Relaxed structures from a DFT study of these cases:
- N on O's site with added H near the interface of amorphous Al2O3 on amorphous InGaZnO4
- N on O's site near the interface of amorphous Al2O3 on amorphous InGaZnO4

They can include metastable forms and reference structures, such as a clean host or a free molecule. Learned potentials proposed many of the starting structures, and made any amorphous part.

A periodic cell (Al52Ga20In20O158Zn20), relaxed in r2SCAN:
270
Lattice="11 0 0 0 11 0 0 0 25.6374" pbc="T T T"
O 7.525 9.504 0.141
O 0.338 10.021 0.268
In 2.496 3.929 0.476
O 5.748 7.101 0.611
Zn 3.409 0.584 0.718
Zn 6.597 10.98 0.838
In 9.386 9.235 1.026
O 5.705 3.157 1.098
Ga 5.619 5.206 1.072
In 3.633 7.527 1.081
O 1.451 7.782 1.122
O 9.187 4.346 1.203
O 3.782 5.394 1.228
In 0.081 6.187 1.252
O 10.944 1.199 1.645
O 2.925 2.217 1.648
Zn 10.728 3.092 1.557
O 3.423 9.825 1.562
Zn 1.534 9.631 1.876
O 0.896 4.491 2.225
O 8.483 7.681 2.264
O 5.907 0.298 2.584
Ga 5.99 2.195 2.614
O 8.867 10.535 2.599
O 9.781 7.137 2.743
O 6.449 5.334 2.809
Zn 8.212 4.344 2.957
O 4.502 7.692 3.034
O 7.71 2.402 3.13
Ga 10.416 0.357 3.187
Ga 2.904 2.074 3.474
O 0.454 9.733 3.489
In 4.345 9.849 3.512
O 1.253 6.805 3.661
In 6.559 7.31 3.839
O 4.697 2.667 3.863
O 2.922 0.342 4.035
Ga 1.433 4.923 3.965
Ga 10.887 7.955 4.081
In 7.497 10.701 4.175
Zn 5.12 4.881 4.285
O 1.701 3.044 4.421
Zn 3.136 7.132 4.398
O 9.342 4.141 4.544
O 3.253 5.199 4.604
O 6.078 9.261 4.612
O 10.223 1.263 4.741
Zn 8.45 2.363 4.969
Zn 1.751 10.141 5.038
O 8.128 7 5.147
O 3.21 8.864 5.199
O 6.366 4.027 5.513
O 6.809 1.164 5.631
Ga 5.477 2.417 5.594
Zn 10.971 3.083 5.57
O 0.793 4.989 5.796
O 5.34 6.615 5.828
O 10.766 8.235 5.844
O 8.576 10.209 5.958
In 8.318 5.127 6.059
In 2.666 4.135 6.434
O 3.928 2.309 6.553
In 4.847 8.471 6.617
Zn 0.3 6.514 6.836
In 8.795 8.252 6.778
O 1.034 10.713 6.761
In 10.009 0.481 6.89
O 9.388 2.55 6.869
Zn 2.454 1.075 7.144
O 1.252 2.682 7.201
O 4.666 10.517 7.167
Zn 5.669 5.475 7.441
O 9.477 6.301 7.507
In 6.738 10.901 7.454
O 1.739 7.49 7.629
O 6.941 8.748 7.743
Ga 0.958 9.138 7.835
O 7.408 4.546 7.875
O 4.036 4.495 7.974
O 8.513 0.426 8.453
O 6.07 1.87 8.49
In 8.052 2.64 8.549
Ga 4.396 2.708 8.51
O 10.219 8.982 8.522
O 4.33 8.321 8.745
Ga 4.014 10.226 8.935
O 3.305 1.174 8.972
In 0.291 3.126 8.988
Zn 8.509 5.602 9.112
O 2.137 9.739 9.211
O 10.994 1.076 9.392
O 5.953 6.143 9.353
Zn 2.516 7.499 9.383
O 9.459 3.875 9.662
In 6.304 8.215 9.7
Zn 1.704 0.415 10.035
O 5.569 10.402 10.023
O 1.799 3.956 10.065
Ga 10.073 7.956 10.1
O 8.344 7.176 10.264
In 9.399 0.218 10.441
O 4.587 3.376 10.362
Ga 4.77 5.256 10.416
O 0.542 6.948 10.43
Zn 6.02 1.342 10.492
O 7.927 1.756 10.656
O 3.278 6.408 10.751
Ga 2.936 2.989 11.226
O 9.831 9.39 11.318
O 2.136 1.389 11.617
In 1.273 5.393 11.636
In 9.13 3.058 11.728
O 3.355 9.284 11.839
Zn 7.515 6.391 11.981
Ga 4.216 7.488 12.024
O 5.893 8.442 12.002
O 5.441 5.899 12.098
Zn 4.989 10.334 12.115
O 5.155 1.255 12.23
O 10.961 3.719 12.257
O 10.072 1.058 12.518
O 8.089 4.658 12.48
O 2.864 4.203 12.573
Ga 0.891 1.248 12.947
Ga 9.799 8.912 13.095
O 8.29 7.78 13.279
Ga 2.263 9.091 13.303
Zn 4.364 4.877 13.479
O 3.223 7.303 13.54
O 0.531 8.251 13.46
Ga 5.923 1.996 13.677
O 0.671 5.58 13.712
O 7.791 2.196 13.765
Ga 6.662 8.484 13.787
O 1.463 10.74 13.851
O 5.861 3.798 14.071
Al 0.039 3.991 14.053
Al 7.707 4.079 14.098
O 6.267 10.235 14.056
O 0.838 2.423 14.333
O 9.501 9.976 14.564
Al 0.65 6.973 14.69
In 9.287 1.081 14.764
O 9.416 3.831 14.854
O 7.426 5.577 15.096
O 3.052 9.229 15.105
O 5.71 7.621 15.247
Al 3.62 7.512 15.336
O 5.314 1.452 15.389
O 4.101 5.69 15.378
O 10.188 7.238 15.621
Al 1.867 10.437 15.588
Al 6.172 10.931 15.661
O 3.03 3.375 15.805
O 1.958 6.781 15.814
Al 5.793 5.708 15.871
Al 9.797 8.989 16.025
Al 1.362 2.493 16.073
O 0.643 4.237 16.11
Al 2.432 5.034 16.078
Al 8.628 6.495 16.06
O 7.816 0.3 16.232
O 2.189 0.966 16.302
Al 4.571 2.76 16.397
O 8.168 8.257 16.36
O 0.424 9.67 16.382
O 10.486 1.866 16.499
Al 9.795 3.58 16.675
O 5.699 4.11 16.823
O 5.511 9.768 16.805
Al 6.491 8.235 16.932
O 8.044 2.807 17.234
O 8.912 5.153 17.218
O 3.955 7.675 17.294
O 6.629 6.404 17.399
Al 7.261 4.322 17.625
O 2.695 10.155 17.744
Al 7.868 1.15 17.775
Al 4.165 9.322 17.846
O 4.238 1.909 17.904
O 2.507 5.196 17.852
Al 2.587 1.023 18.137
O 1.504 2.56 18.061
Al 0.955 9.575 18.092
Al 2.71 6.873 18.299
O 10.281 3.509 18.525
Al 10.846 1.784 18.635
Al 1.136 4.294 18.62
O 1.343 7.931 18.56
O 10.168 9.087 18.602
O 6.455 0.534 18.673
O 6.753 8.521 18.716
O 0.822 0.205 18.843
O 9.277 0.818 18.781
O 0.099 5.728 18.949
Al 7.195 6.81 19.143
O 7.451 4.702 19.346
Al 9.435 5.038 19.255
Al 10.678 7.433 19.296
Al 5.041 1.475 19.436
O 8.922 6.82 19.369
O 4.548 9.341 19.633
Al 9.45 10.302 19.668
Al 6.366 9.966 19.796
O 3.321 0.84 19.892
O 3.467 6.745 19.91
O 1.9 4.231 20.298
O 5.938 6.39 20.329
O 5.893 2.794 20.399
O 0.409 1.927 20.465
O 7.968 10.171 20.541
Al 0.929 0.21 20.728
Al 6.088 4.622 20.72
Al 4.83 7.759 20.72
O 1.999 9.749 20.845
O 5.542 0.322 20.919
O 9.708 4.714 21.031
Al 2.95 5.473 21.006
O 0.081 7.474 21.023
Al 3.7 10.401 20.977
O 10.402 10.382 21.104
Al 1.317 3.012 21.445
O 6.196 8.746 21.466
O 4.362 4.559 21.605
Al 6.462 1.67 21.715
Al 0.103 5.782 21.846
Al 1.635 8.172 21.772
O 3.62 8.335 21.97
O 1.891 6.331 22.108
Al 7.602 9.524 22.135
O 8.157 2.151 22.167
Al 8.705 3.902 22.222
O 7.126 4.758 22.231
O 2.707 2.406 22.41
O 0.976 0.447 22.552
O 0.589 4.062 22.606
O 3.827 10.909 22.806
Al 4.108 3.349 22.877
Al 10.608 10.216 22.874
O 9.069 9.035 22.999
O 7.038 0.023 23.113
O 5.554 2.314 23.113
Al 2.436 0.881 23.313
O 10.183 6.06 23.318
O 0.748 8.845 23.308
O 5.046 6.468 23.476
Al 6.575 5.751 23.61
Al 4.136 7.913 23.593
Al 8.358 1.218 23.725
Al 9.381 7.476 23.837
Al 5.316 10.774 23.758
O 9.228 3.763 23.933
O 9.888 0.437 24.146
Al 10.977 4.218 24.224
O 7.647 7.095 24.15
O 5.385 9.074 24.23
O 3.987 3.427 24.636
O 2.854 8.081 24.749
O 2.054 0.753 24.984
Al 5.594 2.569 25.017
O 6.612 4.621 25.013
Al 1.081 8.455 25.049
O 7.501 1.981 25.106
Al 6.594 8.144 25.163
O 5.16 0.744 25.263
O 0.301 2.729 25.252
O 1.007 5.226 25.257
O 10.243 7.726 25.388
Al 0.306 0.893 25.47
Ga 8.188 3.705 25.463

A periodic cell (Al52Ga20HIn20NO157Zn20), relaxed in r2SCAN:
271
Lattice="11 0 0 0 11 0 0 0 25.6374" pbc="T T T"
O 7.585 9.483 0.231
O 0.307 9.929 0.243
Ga 8.257 3.686 0.263
In 2.533 3.944 0.49
O 5.703 7.159 0.638
Zn 6.887 0.229 0.656
Zn 3.565 0.528 0.688
O 8.9 5.305 0.978
Ga 5.666 5.274 1.051
In 3.573 7.499 1.094
O 1.387 7.708 1.131
In 9.442 9.145 1.06
O 5.869 3.209 1.171
In 10.883 6.167 1.176
O 3.82 5.371 1.306
O 3.078 2.206 1.625
O 3.368 9.774 1.575
O 9.028 2.724 1.677
Zn 10.944 2.899 1.658
O 0.378 0.985 1.754
Zn 1.493 9.607 1.847
O 0.868 4.492 2.199
O 5.759 0.28 2.278
N 9.698 7.597 2.549
Ga 5.815 2.084 2.571
O 8.833 10.62 2.564
Zn 8.365 5.274 2.821
O 6.394 5.499 2.85
H 8.751 7.499 2.92
O 4.371 7.676 3.095
Ga 10.444 0.269 3.16
Ga 2.876 2.016 3.425
In 4.357 9.869 3.449
O 0.51 9.738 3.539
Zn 8.896 2.682 3.617
O 1.169 6.735 3.755
O 7.143 2.004 3.857
O 4.624 2.667 3.889
Zn 5.014 4.662 4.001
Ga 1.369 4.876 3.966
Ga 10.83 7.977 4.014
O 2.986 0.346 4.121
O 1.657 2.989 4.343
O 9.307 4.44 4.28
Zn 2.975 7.112 4.336
In 6.096 7.304 4.321
In 7.496 10.892 4.275
O 6.122 9.377 4.412
O 10.148 1.407 4.578
O 3.238 5.16 4.575
Zn 1.717 10.192 5.049
O 7.954 6.925 5.114
O 3.08 8.845 5.157
Ga 5.748 2.376 5.515
O 6.204 4.191 5.54
Zn 0.142 2.886 5.66
O 8.845 10.08 5.675
O 10.751 8.114 5.819
O 0.84 4.856 5.87
O 6.664 0.89 6.041
In 8.288 5.002 5.986
O 5.079 6.787 6.125
In 2.799 4.005 6.356
O 4.149 2.289 6.57
Zn 0.342 6.484 6.737
In 8.756 8.222 6.708
In 9.863 0.49 6.771
O 0.937 10.718 6.752
In 3.965 8.281 6.978
Zn 2.763 0.883 7.111
O 9.736 2.6 7.084
O 1.507 2.5 7.175
Zn 5.654 5.36 7.383
O 9.466 6.232 7.403
O 4.217 10.375 7.369
O 1.843 7.596 7.601
O 7.435 4.431 7.817
O 7.034 8.789 7.835
Ga 0.865 9.188 7.825
In 6.412 10.817 7.778
O 3.988 4.484 8.018
O 8.451 0.395 8.388
In 8.07 2.557 8.54
Ga 4.384 2.696 8.532
O 10.161 8.903 8.486
O 6.053 1.886 8.651
In 0.252 3.058 8.783
Zn 8.551 5.522 9.035
O 3.316 1.157 9.112
O 4.226 8.297 9.101
O 5.926 6.081 9.28
O 1.96 9.713 9.32
Ga 3.88 10.188 9.264
O 10.929 1.069 9.399
Zn 2.255 7.568 9.583
O 9.462 3.836 9.657
In 6.325 8.12 9.681
O 5.666 10.414 9.925
Zn 1.619 0.492 10.024
O 1.678 3.901 10.014
Ga 9.994 7.929 10.076
O 8.324 7.077 10.224
Ga 4.686 5.26 10.336
In 9.362 0.183 10.401
O 4.522 3.39 10.383
O 0.48 6.929 10.39
Zn 6.002 1.385 10.573
O 7.941 1.712 10.664
O 3.187 6.368 10.772
Ga 2.857 2.988 11.185
O 9.75 9.357 11.279
O 2.134 1.373 11.63
In 1.205 5.329 11.607
In 9.163 3.023 11.706
O 3.403 9.339 11.792
O 5.416 5.901 12.019
Zn 7.498 6.344 11.971
Ga 4.221 7.486 11.964
O 5.915 8.438 11.975
O 5.166 1.225 12.272
O 10.979 3.652 12.288
Zn 5.055 10.311 12.284
O 8.11 4.629 12.447
O 10.072 1.002 12.493
O 2.812 4.186 12.56
Ga 0.881 1.241 12.944
Ga 9.805 8.922 13.081
O 8.305 7.766 13.236
Ga 2.295 9.119 13.282
Zn 4.345 4.86 13.423
O 0.547 8.275 13.399
O 3.247 7.357 13.494
O 0.567 5.614 13.634
Ga 5.939 2.016 13.694
O 7.803 2.191 13.752
Ga 6.689 8.448 13.788
O 1.498 10.746 13.848
O 5.873 3.821 14.021
Al 0.058 3.993 14.087
Al 7.73 4.08 14.076
O 6.265 10.206 14.053
O 0.82 2.389 14.339
Al 0.643 6.99 14.635
O 9.509 9.976 14.553
In 9.314 1.091 14.76
O 9.412 3.813 14.85
O 7.445 5.597 15.049
O 3.092 9.245 15.083
O 5.72 7.618 15.225
O 4.115 5.698 15.326
Al 3.63 7.519 15.311
O 5.33 1.454 15.387
O 10.198 7.261 15.594
Al 1.913 10.45 15.592
O 1.966 6.778 15.733
Al 6.189 10.93 15.666
O 3.054 3.386 15.785
Al 5.808 5.714 15.834
O 0.67 4.253 16.005
Al 8.64 6.507 16.04
Al 9.817 9.005 16.033
Al 1.383 2.503 16.064
Al 2.448 5.045 16.056
O 7.836 0.312 16.213
O 2.229 0.989 16.292
O 8.175 8.269 16.332
Al 4.585 2.767 16.399
O 0.454 9.686 16.358
O 10.499 1.873 16.494
Al 9.78 3.572 16.67
O 5.721 4.12 16.779
O 5.522 9.757 16.789
Al 6.508 8.232 16.934
O 8.049 2.821 17.236
O 8.918 5.159 17.188
O 3.949 7.669 17.28
O 6.641 6.406 17.371
Al 7.261 4.342 17.622
O 2.724 10.173 17.713
Al 7.888 1.158 17.768
O 2.506 5.207 17.832
Al 4.179 9.315 17.843
O 4.275 1.946 17.916
O 1.526 2.59 18.038
Al 2.621 1.053 18.135
Al 0.98 9.596 18.072
Al 2.72 6.876 18.319
O 10.309 3.527 18.486
O 1.364 7.955 18.543
O 6.47 0.542 18.634
Al 10.869 1.797 18.629
Al 1.151 4.309 18.646
O 10.183 9.108 18.561
O 6.75 8.517 18.71
O 0.855 0.22 18.822
O 9.304 0.828 18.763
O 0.115 5.757 18.881
Al 7.201 6.803 19.15
Al 9.453 5.059 19.21
O 7.463 4.755 19.33
O 8.94 6.845 19.331
Al 10.693 7.451 19.271
Al 5.102 1.524 19.458
O 4.548 9.35 19.629
Al 9.471 10.313 19.657
Al 6.374 9.981 19.788
O 3.325 0.899 19.882
O 3.446 6.747 19.935
O 1.871 4.251 20.342
O 5.939 6.401 20.341
O 0.438 1.933 20.438
O 5.976 2.814 20.434
O 7.983 10.186 20.51
Al 0.966 0.215 20.713
Al 4.835 7.773 20.742
Al 6.143 4.633 20.777
O 2.055 9.767 20.838
O 5.558 0.364 20.871
O 9.776 4.707 20.937
Al 3.744 10.48 20.939
O 0.106 7.482 21
Al 2.943 5.485 21.055
O 10.437 10.386 21.087
Al 1.292 3.005 21.478
O 6.194 8.788 21.459
O 4.371 4.58 21.622
Al 6.582 1.671 21.8
Al 0.056 5.786 21.817
Al 1.661 8.184 21.771
O 3.607 8.255 22.006
Al 7.59 9.617 22.135
O 8.254 2.334 22.221
O 1.824 6.288 22.158
O 7.185 4.86 22.282
Al 8.863 4.189 22.375
O 1.001 0.487 22.529
O 2.693 2.461 22.486
O 0.445 3.986 22.646
O 3.861 10.932 22.752
Al 4.133 3.384 22.911
Al 10.612 10.246 22.873
O 6.989 0.111 23.005
O 9.058 9.074 22.984
O 5.604 2.416 23.111
O 9.778 5.934 23.087
Al 2.471 0.865 23.308
O 0.78 8.875 23.272
O 5.02 6.439 23.57
Al 4.146 7.909 23.635
Al 6.57 5.756 23.694
Al 5.346 10.822 23.727
Al 8.688 1.692 23.836
Al 9.276 7.46 23.764
O 9.995 0.523 24.184
O 9.297 3.52 24.173
O 7.577 7.155 24.194
Al 0.071 3.948 24.335
O 5.37 9.12 24.254
O 4.034 3.479 24.679
O 2.833 8.037 24.768
O 2.154 0.569 24.973
Al 5.696 2.658 25.003
Al 1.049 8.387 25.01
O 6.641 4.568 25.05
O 5.186 0.821 25.197
O 7.504 1.942 25.166
O 0.954 5.16 25.234
O 10.282 7.679 25.203
Al 6.57 8.216 25.211
O 0.551 2.591 25.36
Al 0.45 0.757 25.52

A periodic cell (Al52Ga20HIn20NO157Zn20, charge +1, net moment 1 μB), relaxed in r2SCAN:
271
Lattice="11 0 0 0 11 0 0 0 25.6374" pbc="T T T"
Ga 8.326 3.701 0.246
O 7.599 9.462 0.227
O 0.267 9.891 0.26
In 2.613 3.898 0.477
Zn 6.891 0.204 0.635
Zn 3.566 0.502 0.647
O 5.735 7.168 0.674
O 9.072 5.314 0.95
In 0.047 6.064 1.015
Ga 5.692 5.273 1.064
In 3.591 7.495 1.058
O 1.379 7.689 1.119
In 9.408 9.027 1.105
O 5.861 3.209 1.175
O 3.844 5.369 1.301
O 3.091 2.163 1.612
O 9.067 2.702 1.634
Zn 10.984 2.855 1.633
O 3.354 9.767 1.554
O 0.393 0.941 1.753
Zn 1.484 9.633 1.837
O 0.945 4.444 2.146
O 5.775 0.269 2.272
Ga 5.857 2.073 2.566
O 8.855 10.518 2.595
Zn 8.464 5.675 2.752
N 9.417 7.536 2.755
O 6.427 5.547 2.874
O 4.296 7.689 3.066
Ga 10.428 0.272 3.157
Ga 2.9 1.997 3.412
In 4.362 9.878 3.415
O 0.49 9.711 3.534
Zn 8.872 2.818 3.553
O 1.094 6.706 3.672
O 7.193 1.982 3.841
O 4.646 2.657 3.877
Ga 1.38 4.854 3.929
Zn 5.043 4.64 4.016
Ga 10.81 7.98 4.007
O 2.984 0.327 4.112
O 9.25 4.575 4.219
O 1.686 2.982 4.33
Zn 2.9 7.117 4.289
In 6.008 7.287 4.251
In 7.506 10.871 4.279
O 6.134 9.336 4.35
O 10.126 1.446 4.545
O 3.242 5.18 4.543
H 8.564 7.108 4.542
Zn 1.714 10.181 5.044
O 7.888 6.96 5.229
O 3.052 8.813 5.152
Ga 5.729 2.355 5.518
O 6.241 4.156 5.548
Zn 0.155 2.871 5.63
O 8.849 10.085 5.713
O 0.836 4.861 5.827
O 10.695 8.065 5.809
O 6.596 0.835 6.001
In 8.37 4.819 6.058
O 5.123 6.79 6.111
In 2.789 4.008 6.334
O 4.122 2.288 6.551
Zn 0.338 6.47 6.747
O 0.92 10.715 6.737
In 9.856 0.553 6.759
In 8.807 8.284 6.87
O 9.651 2.704 7.005
In 3.962 8.266 6.963
Zn 2.75 0.884 7.101
O 1.466 2.512 7.159
Zn 5.66 5.371 7.394
O 9.454 6.206 7.406
O 4.191 10.363 7.356
O 1.821 7.603 7.599
In 6.392 10.82 7.779
O 7.41 4.434 7.864
O 7.032 8.794 7.873
Ga 0.882 9.214 7.856
O 3.983 4.49 7.981
O 8.445 0.415 8.366
Ga 4.372 2.709 8.522
O 10.18 8.902 8.527
O 6.035 1.883 8.633
In 8.052 2.557 8.581
In 0.247 3.099 8.783
O 3.303 1.171 9.083
Zn 8.538 5.529 9.069
O 4.208 8.29 9.082
O 10.909 1.077 9.298
O 5.923 6.096 9.291
O 1.952 9.736 9.337
Ga 3.862 10.183 9.256
Zn 2.268 7.542 9.578
O 9.462 3.833 9.663
In 6.304 8.133 9.717
O 5.647 10.414 9.903
Zn 1.6 0.541 9.984
O 1.681 3.919 10.011
Ga 10.009 7.926 10.133
O 8.333 7.084 10.239
In 9.384 0.193 10.396
O 4.523 3.399 10.369
Ga 4.709 5.264 10.367
O 0.497 6.925 10.398
Zn 5.99 1.367 10.566
O 7.931 1.708 10.657
O 3.202 6.362 10.782
Ga 2.861 3 11.18
O 9.753 9.368 11.297
O 2.127 1.385 11.601
In 1.211 5.332 11.63
In 9.161 3.007 11.728
O 3.409 9.331 11.787
O 5.431 5.904 12.041
Zn 7.516 6.354 11.998
Ga 4.225 7.484 11.979
O 5.918 8.445 11.975
O 5.165 1.224 12.268
O 10.985 3.649 12.292
Zn 5.032 10.314 12.325
O 10.088 0.995 12.416
O 8.123 4.631 12.447
O 2.818 4.182 12.566
Ga 0.879 1.242 12.919
Ga 9.808 8.949 13.11
O 8.313 7.783 13.246
Ga 2.288 9.108 13.269
Zn 4.351 4.851 13.438
O 0.542 8.274 13.403
O 3.233 7.347 13.492
O 0.549 5.617 13.643
Ga 5.956 2.007 13.686
O 7.826 2.183 13.731
Ga 6.696 8.455 13.8
O 1.505 10.748 13.815
O 5.888 3.812 14.011
Al 0.052 3.989 14.094
Al 7.734 4.085 14.078
O 6.262 10.212 14.053
O 0.769 2.356 14.342
Al 0.634 6.995 14.648
O 9.522 9.996 14.586
In 9.322 1.104 14.793
O 9.407 3.802 14.858
O 7.449 5.605 15.044
O 3.103 9.25 15.062
O 5.717 7.62 15.221
O 4.118 5.699 15.319
Al 3.629 7.522 15.306
O 5.336 1.457 15.377
O 10.201 7.271 15.621
Al 1.923 10.459 15.558
O 1.969 6.779 15.733
Al 6.189 10.934 15.669
O 3.054 3.384 15.762
Al 5.811 5.721 15.831
O 0.673 4.246 15.988
Al 2.45 5.043 16.045
Al 8.637 6.517 16.045
Al 1.385 2.498 16.057
Al 9.825 9.015 16.088
O 7.832 0.324 16.217
O 2.24 0.988 16.274
O 8.165 8.278 16.323
O 0.485 9.686 16.332
Al 4.587 2.771 16.385
O 10.502 1.873 16.516
Al 9.779 3.574 16.677
O 5.723 4.123 16.767
O 5.526 9.758 16.789
Al 6.506 8.233 16.933
O 8.05 2.827 17.242
O 8.921 5.162 17.188
O 3.951 7.671 17.273
O 6.645 6.407 17.367
Al 7.258 4.347 17.619
O 2.744 10.183 17.713
Al 7.885 1.165 17.773
O 2.51 5.202 17.819
Al 4.189 9.314 17.844
O 4.282 1.952 17.905
O 1.534 2.585 18.023
Al 1.006 9.598 18.04
Al 2.633 1.056 18.119
Al 2.721 6.871 18.306
O 10.32 3.53 18.484
O 1.37 7.961 18.535
O 10.171 9.106 18.482
O 6.468 0.543 18.634
Al 10.872 1.791 18.609
Al 1.161 4.301 18.64
O 6.742 8.512 18.71
O 0.857 0.208 18.803
O 9.304 0.825 18.757
O 0.131 5.755 18.882
Al 7.206 6.801 19.149
Al 9.459 5.065 19.194
Al 10.7 7.452 19.246
O 7.463 4.764 19.326
O 8.947 6.854 19.308
Al 5.106 1.533 19.45
O 4.553 9.352 19.631
Al 9.475 10.298 19.623
Al 6.377 9.982 19.784
O 3.331 0.911 19.875
O 3.455 6.738 19.919
O 1.901 4.227 20.325
O 0.448 1.917 20.414
O 5.984 2.819 20.43
O 5.952 6.406 20.355
O 7.994 10.168 20.494
Al 0.971 0.199 20.687
Al 4.837 7.773 20.731
Al 6.157 4.637 20.781
O 2.076 9.761 20.837
O 5.567 0.37 20.87
O 9.763 4.723 20.92
Al 3.754 10.495 20.923
Al 2.953 5.475 21.042
O 0.106 7.492 20.98
O 10.449 10.353 21.05
Al 1.313 2.98 21.452
O 6.188 8.795 21.466
O 4.383 4.584 21.633
Al 6.599 1.671 21.783
Al 0.049 5.788 21.786
Al 1.668 8.17 21.754
O 3.608 8.206 22.009
O 1.812 6.268 22.132
Al 7.603 9.607 22.12
O 8.27 2.325 22.211
O 7.199 4.846 22.295
Al 8.886 4.173 22.366
O 0.996 0.478 22.505
O 2.7 2.451 22.502
O 0.418 3.941 22.595
O 3.866 10.918 22.741
Al 10.611 10.233 22.84
Al 4.155 3.367 22.902
O 7.016 0.103 23.002
O 9.07 9.059 22.969
O 5.628 2.4 23.106
O 9.8 5.928 23.083
Al 2.465 0.838 23.294
O 0.778 8.866 23.262
O 5.04 6.424 23.645
Al 4.153 7.891 23.633
Al 6.598 5.746 23.707
Al 5.359 10.81 23.703
Al 8.68 1.658 23.823
Al 9.29 7.45 23.75
O 9.996 0.496 24.164
O 9.323 3.499 24.169
O 7.595 7.154 24.193
Al 0.118 3.863 24.288
O 5.37 9.112 24.253
O 4.091 3.467 24.673
O 2.829 8.036 24.763
O 2.136 0.5 24.954
Al 5.728 2.627 25.005
Al 1.048 8.412 24.996
O 6.724 4.592 25.099
O 1.078 5.068 25.128
O 5.197 0.799 25.185
O 7.514 1.931 25.165
O 10.291 7.644 25.214
Al 6.573 8.205 25.201
O 0.561 2.531 25.346
Al 0.428 0.709 25.501
